Relaxed structures: Cd0.125Zn0.875O/Mg0.0625Zn0.9375O on GaN(0001)

Each layer is strained to the substrate's lattice, and an alloy is one quasirandom cell.

A superlattice of the two layers (Cd4Mg2O48Zn42), relaxed in r2SCAN:
96
Lattice="6.364 0 0 -3.182 5.5114 0 0 0 32.1668" pbc="T T T"
O 1.692 0.892 0.586
O 4.672 0.892 0.586
O 0 3.798 0.606
O 3.182 3.667 0.661
Zn -1.603 4.616 1.325
Zn 1.603 4.616 1.325
Zn 3.182 1.842 1.384
Cd 0 1.846 1.497
O -1.697 4.693 3.279
O 1.696 4.693 3.279
O 3.182 1.853 3.378
O 0 1.787 3.63
Zn 3.182 3.701 4.055
Zn 1.629 0.923 4.154
Zn 4.734 0.923 4.154
Cd 0 3.821 4.272
O 3.182 3.668 6.042
O 1.606 0.884 6.123
O 4.758 0.884 6.123
O 0 3.659 6.408
Zn 0 1.765 6.845
Zn 3.182 1.843 6.796
Zn -1.647 4.585 6.883
Zn 1.647 4.585 6.883
O 0 1.81 8.815
O 3.182 1.847 8.751
O -1.624 4.585 8.828
O 1.624 4.585 8.828
Zn 0 3.67 9.439
Zn 1.612 0.919 9.48
Zn 4.753 0.919 9.48
Zn 3.182 3.642 9.544
O 1.699 0.888 11.416
O 4.665 0.888 11.416
O 0 3.783 11.397
O 3.182 3.651 11.502
Zn -1.594 4.604 12.136
Zn 1.594 4.604 12.136
Zn 3.182 1.832 12.235
Cd 0 1.839 12.315
O -1.701 4.687 14.092
O 1.701 4.687 14.092
O 3.182 1.844 14.219
O 0 1.773 14.452
Zn 3.182 3.695 14.883
Zn 1.629 0.908 14.988
Zn 4.734 0.908 14.988
Cd 0 3.817 15.071
O 3.182 3.665 16.873
O 1.596 0.891 16.953
O 4.768 0.891 16.953
O 0 3.651 17.206
Mg 0 1.779 17.641
Zn 3.182 1.831 17.625
Zn -1.633 4.585 17.695
Zn 1.633 4.585 17.695
O 0 1.802 19.591
O 3.182 1.833 19.588
O -1.608 4.583 19.643
O 1.608 4.583 19.643
Zn 1.592 0.917 20.301
Zn 4.772 0.917 20.301
Zn 0 3.643 20.269
Zn 3.182 3.651 20.333
O 0 3.666 22.234
O 1.593 0.918 22.253
O 4.77 0.918 22.253
O 3.182 3.666 22.278
Zn 0 1.836 22.934
Zn 3.182 1.828 22.948
Zn -1.583 4.589 22.929
Zn 1.583 4.589 22.929
O 0 1.837 24.889
O 3.182 1.833 24.899
O -1.587 4.592 24.884
O 1.587 4.592 24.884
Zn 1.59 0.914 25.575
Zn 4.774 0.914 25.575
Zn 0 3.676 25.577
Zn 3.182 3.677 25.561
O 1.574 0.924 27.529
O 4.79 0.924 27.529
O 0 3.66 27.531
O 3.182 3.679 27.512
Mg 0 1.838 28.203
Zn 3.182 1.834 28.176
Zn -1.588 4.594 28.199
Zn 1.588 4.594 28.199
O 0 1.843 30.15
O 3.182 1.852 30.129
O -1.601 4.59 30.154
O 1.601 4.59 30.154
Zn 1.598 0.924 30.817
Zn 4.765 0.924 30.817
Zn 0 3.681 30.831
Zn 3.182 3.669 30.859

A superlattice of the two layers (Cd3MgO48Zn44), relaxed in r2SCAN:
96
Lattice="6.364 0 0 -3.182 5.5114 0 0 0 32.1668" pbc="T T T"
O 0 1.746 0.635
O -1.692 4.657 0.623
O 1.692 4.657 0.623
O 3.182 1.834 0.711
Zn 1.581 0.925 1.396
Zn 4.783 0.924 1.396
Zn 3.182 3.677 1.386
Cd 0 3.7 1.526
O 1.586 0.901 3.376
O 4.778 0.901 3.376
O 3.182 3.668 3.361
O 0 3.659 3.672
Zn 3.182 1.83 4.068
Zn 0 1.773 4.156
Zn -1.64 4.601 4.152
Zn 1.64 4.601 4.152
O 3.182 1.845 6.032
O 0 1.814 6.12
O -1.621 4.592 6.105
O 1.621 4.592 6.105
Zn 0 3.68 6.731
Zn 1.616 0.92 6.778
Zn 4.748 0.92 6.778
Zn 3.182 3.647 6.823
O 1.7 0.887 8.716
O 4.664 0.887 8.716
O 0 3.79 8.692
O 3.182 3.653 8.791
Zn -1.595 4.603 9.441
Zn 1.595 4.603 9.441
Zn 3.182 1.836 9.537
Cd 0 1.846 9.608
O -1.695 4.676 11.404
O 1.695 4.676 11.404
O 3.182 1.839 11.528
O 0 1.77 11.747
Zn 3.182 3.691 12.195
Zn 1.623 0.904 12.292
Zn 4.74 0.904 12.292
Cd 0 3.802 12.403
O 3.182 3.666 14.194
O 1.607 0.883 14.266
O 4.757 0.883 14.266
O 0 3.657 14.542
Zn 0 1.763 14.991
Zn 3.182 1.838 14.953
Zn -1.642 4.585 15.03
Zn 1.642 4.585 15.03
O 3.182 1.837 16.921
O 0 1.811 16.957
O -1.609 4.592 16.981
O 1.609 4.592 16.981
Zn 1.599 0.921 17.65
Zn 4.765 0.921 17.65
Zn 0 3.662 17.615
Zn 3.182 3.655 17.672
O 1.594 0.921 19.607
O 4.77 0.921 19.607
O 0 3.671 19.585
O 3.182 3.67 19.622
Zn 0 1.84 20.29
Zn 3.182 1.834 20.305
Zn -1.584 4.592 20.288
Zn 1.584 4.592 20.288
O 0 1.839 22.25
O -1.589 4.594 22.247
O 1.589 4.594 22.247
O 3.182 1.837 22.259
Zn 1.591 0.917 22.94
Zn 4.773 0.917 22.94
Zn 0 3.679 22.94
Zn 3.182 3.678 22.934
O 1.576 0.926 24.897
O 4.788 0.926 24.897
O 0 3.662 24.898
O 3.182 3.678 24.892
Mg 0 1.839 25.571
Zn 3.182 1.831 25.563
Zn -1.584 4.597 25.574
Zn 1.584 4.597 25.574
O 0 1.84 27.518
O 3.182 1.837 27.52
O -1.589 4.594 27.535
O 1.589 4.594 27.535
Zn 1.59 0.925 28.217
Zn 4.774 0.925 28.217
Zn 0 3.67 28.228
Zn 3.182 3.67 28.214
O 1.602 0.929 30.172
O 4.762 0.929 30.172
O 0 3.677 30.191
O 3.182 3.659 30.17
Zn -1.601 4.6 30.848
Zn 1.601 4.6 30.848
Zn 0 1.828 30.856
Zn 3.182 1.836 30.901
